Relaxed point defects in Ba6Mg19Al4 (R3m)

Each is one defect in a periodic cell, named by the atoms that it adds and removes. Nearby atoms may have rearranged, and its site needn't be the most stable one. Unless it was free, the lattice is the bulk crystal's, which may come from another functional.

One interstitial H atom (Al8Ba12HMg38, net moment 0.8 μB), relaxed in r2SCAN with the lattice free:
59
Lattice="5.2445 9.0837 0 5.2445 -9.0837 0 20.9778 12.1116 -17.1699" pbc="T T T"
Mg 26.228 9.089 -16.106
Mg 22.499 5.186 -15.604
Mg 20.983 7.811 -15.604
Mg 24.712 14.269 -15.604
Ba 26.228 5.531 -15.433
Ba 23.146 10.868 -15.433
Ba 29.309 10.868 -15.433
Mg 20.983 3.012 -13.915
Mg 18.343 7.585 -13.915
Mg 23.624 7.585 -13.915
Al 20.983 6.061 -13.168
Mg 15.739 9.089 -12.875
Mg 18.378 4.556 -12.837
Mg 20.983 9.07 -12.837
Mg 18.345 13.64 -12.837
Mg 20.983 12.117 -12.549
Mg 18.378 1.509 -11.792
Mg 15.739 6.081 -11.792
Mg 18.344 10.593 -11.792
Ba 20.983 3.569 -10.378
Ba 18.825 7.307 -10.378
Ba 23.141 7.307 -10.378
Al 15.739 1.37 -10.102
Al 14.299 3.865 -10.102
Al 17.179 3.865 -10.102
Mg 15.739 9.089 -9.713
Mg 13.157 1.542 -8.614
Mg 18.321 1.542 -8.614
Mg 15.739 6.014 -8.614
Mg 15.739 3.033 -7.543
Mg 12.016 -0.873 -7.013
Mg 10.494 1.761 -7.013
Mg 14.218 8.21 -7.013
Ba 15.739 -0.463 -6.799
Ba 12.711 4.781 -6.799
Ba 18.767 4.781 -6.799
Mg 10.494 -3.026 -5.296
Mg 7.869 1.521 -5.296
Mg 13.12 1.521 -5.296
Al 10.494 0.005 -4.579
Mg 15.739 3.033 -4.312
Mg 7.888 -1.5 -4.23
Mg 10.494 3.015 -4.23
Mg 7.856 7.584 -4.23
Mg 10.494 6.061 -3.958
Mg 7.895 -4.55 -3.174
Mg 5.25 0.032 -3.174
Mg 7.849 4.533 -3.174
Ba 10.494 -2.438 -1.747
Ba 8.379 1.226 -1.747
Ba 12.61 1.226 -1.747
Al 5.25 -4.685 -1.505
Al 3.811 -2.192 -1.505
Al 6.689 -2.192 -1.505
Mg 5.25 3.033 -1.139
Mg 2.67 -4.512 -0.023
Mg 7.83 -4.512 -0.023
Mg 5.25 -0.044 -0.023
H 10.494 0.005 -0.036
